Relaxed structures: P63/mmc Cr2AlC(10-10) on P63/mmc RhTe(10-10)

2 cells of Cr2AlC(10-10) on 3 of RhTe(10-10), with [1-210] along [0001]; the film is strained by +0.8% and −4.7% in the plane and +2.1% along its normal. The learned potential PET-MAD placed the film on the substrate, for up to three pairs of terminations. DFT then relaxed up to 6 Å on each side of the interface, with the rest of the substrate held and the rest of the film rigid, and the same atoms of each slab alone.

The interface (20 Al, 20 C, 40 Cr, 24 Rh and 24 Te atoms), relaxed in r2SCAN+rVV10:
128
Lattice="0 5.6933 0 -12.0173 0 0 0 0 40.32" pbc="T T F"
Te -8.014 1.421 6.718
Te -4.009 1.421 6.718
Te -0.003 1.421 6.718
Rh -10.019 0.047 7.958
Rh -6.013 0.047 7.958
Rh -2.007 0.047 7.958
Rh -10.013 2.793 7.955
Rh -6.007 2.793 7.955
Rh -2.002 2.793 7.955
Te -8.015 4.268 8.913
Te -4.009 4.268 8.913
Te -0.003 4.268 8.913
Te -10.015 1.423 10.18
Te -6.009 1.423 10.18
Te -2.003 1.423 10.18
Rh -8.011 2.849 11.265
Rh -4.005 2.849 11.265
Rh 0 2.849 11.265
Rh -8.012 5.69 11.264
Rh -4.006 5.69 11.264
Rh -0.001 5.69 11.264
Te -10.014 4.27 12.441
Te -6.009 4.27 12.441
Te -2.003 4.27 12.441
Te -8.011 1.423 13.598
Te -4.006 1.423 13.598
Te 0 1.423 13.598
Rh -2.003 0.003 14.743
Rh -2.003 2.858 14.724
Rh -9.996 5.667 14.74
Rh -6.028 5.667 14.739
Rh -10.019 2.82 14.786
Rh -6.004 2.82 14.787
Te -8.012 4.22 15.869
Te -4.005 4.273 15.853
Te -0.002 4.273 15.853
Te -2.004 1.486 17.044
Te -10.002 1.398 17.117
Te -6.023 1.397 17.117
Rh -3.894 0.002 18.024
Rh -0.115 0.002 18.024
Rh -3.961 2.869 18.069
Rh -0.047 2.869 18.069
Rh -8.012 5.529 18.136
Rh -8.011 2.655 18.725
Te -10.191 4.304 19.24
Te -5.835 4.303 19.241
Te -2.004 4.26 19.339
Al -8.018 1.039 20.507
Al -8.016 3.98 20.848
Cr -10.089 2.582 21.444
Cr -5.946 2.582 21.444
Cr -10.068 5.401 21.58
Cr -5.967 5.401 21.58
C -11.185 1.146 22.087
C -4.85 1.146 22.087
C -11.2 3.972 22.153
C -4.836 3.972 22.155
Al -8.018 2.5 22.993
Cr -3.977 2.546 23.085
Cr -0.042 2.546 23.084
Al -8.018 5.432 23.07
Cr -3.965 5.41 23.089
Cr -0.054 5.41 23.088
Al -2.009 1.137 23.819
Cr -10.018 3.973 23.842
Cr -6.018 3.973 23.842
Al -2.009 3.973 23.808
Cr -10.03 1.134 23.851
Cr -6.006 1.134 23.852
C -11.056 2.554 24.68
C -4.981 2.554 24.681
C -11.06 5.399 24.679
C -4.977 5.398 24.68
Al -8.018 1.139 25.475
Al -8.018 3.966 25.467
Cr -3.966 1.131 25.554
Cr -0.052 1.131 25.554
Cr -3.968 3.974 25.55
Cr -0.051 3.973 25.55
Cr -9.999 2.553 26.326
Cr -6.037 2.553 26.327
Al -2.009 2.553 26.345
Cr -9.995 5.399 26.323
Cr -6.041 5.399 26.324
Al -2.009 5.398 26.341
C -11.021 1.129 27.173
C -5.013 1.129 27.173
C -11.021 3.976 27.173
C -5.013 3.976 27.173
Al -8.02 2.557 27.954
Cr -3.992 2.555 28
Cr -0.026 2.551 28.002
Al -8.02 5.403 27.954
Cr -3.992 5.401 28
Cr -0.026 5.398 28.002
Cr -9.944 1.131 28.781
Cr -6.093 1.128 28.779
Al -2.01 1.132 28.812
Cr -9.944 3.978 28.781
Cr -6.093 3.975 28.779
Al -2.01 3.979 28.812
C -10.948 2.556 29.63
C -5.09 2.552 29.631
C -10.948 5.402 29.63
C -5.09 5.399 29.631
Cr -11.973 1.134 30.47
Al -8.02 1.133 30.498
Cr -4.065 1.129 30.465
Cr -11.973 3.981 30.47
Al -8.02 3.98 30.498
Cr -4.065 3.976 30.465
Al -2.008 2.558 31.176
Al -2.008 5.404 31.176
Cr -9.988 2.555 31.265
Cr -6.05 2.553 31.267
Cr -9.988 5.401 31.265
Cr -6.05 5.4 31.267
C -10.893 1.131 32.236
C -5.14 1.131 32.236
C -10.893 3.977 32.236
C -5.14 3.977 32.236
Cr -3.953 2.553 32.68
Cr -0.063 2.554 32.68
Cr -3.953 5.4 32.68
Cr -0.063 5.401 32.68
Al -2.008 1.132 33.652
Al -2.008 3.979 33.652

The strained slab of P63/mmc Cr2AlC(10-10) alone (20 Al, 20 C and 40 Cr atoms), relaxed in r2SCAN+rVV10:
80
Lattice="0 5.6933 0 -12.0173 0 0 0 0 26.88" pbc="T T F"
Al -8.02 1.1 6.896
Al -8.02 3.947 6.896
Cr -9.987 2.523 7.881
Cr -6.053 2.523 7.882
Cr -9.987 5.37 7.881
Cr -6.053 5.37 7.882
C -11.148 1.1 8.371
C -4.893 1.1 8.371
C -11.148 3.947 8.371
C -4.892 3.946 8.371
Cr -3.991 2.523 9.345
Cr -0.033 2.523 9.344
Cr -3.991 5.37 9.345
Cr -0.033 5.37 9.344
Al -8.021 2.524 9.376
Al -8.021 5.37 9.376
Cr -10.039 1.1 10.137
Cr -6.002 1.1 10.137
Al -2.012 1.1 10.081
Cr -10.039 3.946 10.137
Cr -6.002 3.947 10.137
Al -2.012 3.947 10.081
C -11.082 2.523 10.964
C -4.96 2.523 10.965
C -11.082 5.37 10.964
C -4.96 5.37 10.965
Al -8.021 1.1 11.77
Cr -3.958 1.1 11.835
Cr -0.066 1.099 11.836
Al -8.021 3.947 11.77
Cr -3.958 3.946 11.835
Cr -0.066 3.946 11.836
Cr -10.006 2.523 12.609
Cr -6.036 2.523 12.61
Al -2.012 2.523 12.637
Cr -10.006 5.37 12.609
Cr -6.036 5.369 12.61
Al -2.012 5.37 12.637
C -11.024 1.099 13.457
C -5.016 1.099 13.457
C -11.024 3.946 13.457
C -5.016 3.946 13.457
Al -8.023 2.526 14.238
Al -8.023 5.373 14.238
Cr -3.995 2.525 14.284
Cr -0.029 2.521 14.285
Cr -3.995 5.371 14.284
Cr -0.029 5.368 14.285
Cr -9.946 1.101 15.065
Cr -6.096 1.098 15.063
Al -2.012 1.102 15.096
Cr -9.946 3.948 15.065
Cr -6.096 3.945 15.063
Al -2.012 3.949 15.096
C -10.951 2.526 15.914
C -5.093 2.522 15.915
C -10.951 5.372 15.914
C -5.093 5.369 15.915
Cr -4.067 1.099 16.749
Cr -4.067 3.946 16.749
Cr -11.975 1.104 16.754
Al -8.023 1.103 16.782
Cr -11.975 3.95 16.754
Al -8.023 3.95 16.782
Cr -9.99 2.525 17.548
Al -2.011 2.527 17.459
Cr -9.99 5.371 17.548
Al -2.011 5.374 17.459
Cr -6.052 2.523 17.55
Cr -6.052 5.37 17.55
C -10.895 1.101 18.52
C -5.143 1.101 18.52
C -10.895 3.947 18.52
C -5.143 3.947 18.52
Cr -3.955 2.523 18.964
Cr -0.065 2.524 18.964
Cr -3.955 5.37 18.964
Cr -0.065 5.371 18.964
Al -2.01 1.102 19.935
Al -2.01 3.949 19.935
